Relaxed crystal structures

LiPO3 (R-3), relaxed in r2SCAN+rVV10:
{"group": "R-3", "cell": {"a": 14.067, "c": 7.581}, "sites": [["Li", "18f", 0.4145, 0.4026, 0.0627], ["P", "18f", 0.1791, 0.2099, 0.0531], ["O", "18f", 0.0793, 0.1745, 0.915], ["O", "18f", 0.2823, 0.2856, 0.9579], ["O", "18f", 0.1534, 0.2459, 0.2227]]}

LiPO3 (P64), relaxed in r2SCAN+rVV10:
{"group": "P6_4", "cell": {"a": 10.329, "c": 6.002}, "sites": [["Li", "3b", 0.5, 0, 0.015], ["Li", "3b", 0.5, 0, 0.5386], ["P", "6c", 0.5331, 0.281, 0.9017], ["O", "6c", 0.5829, 0.2748, 0.1498], ["O", "6c", 0.4955, 0.1377, 0.7883], ["O", "6c", 0.429, 0.3408, 0.9113]]}

Na3PO4 (Pnma), relaxed in r2SCAN:
{"group": "Pnma", "cell": {"a": 11.804, "b": 6.824, "c": 5.443}, "sites": [["Na", "8d", 0.1618, 0.4957, 0.2826], ["Na", "4c", 0.429, 0.75, 0.2234], ["P", "4c", 0.4086, 0.25, 0.2923], ["O", "8d", 0.3471, 0.0638, 0.1973], ["O", "4c", 0.0331, 0.25, 0.2969], ["O", "4c", 0.0944, 0.75, 0.076]]}
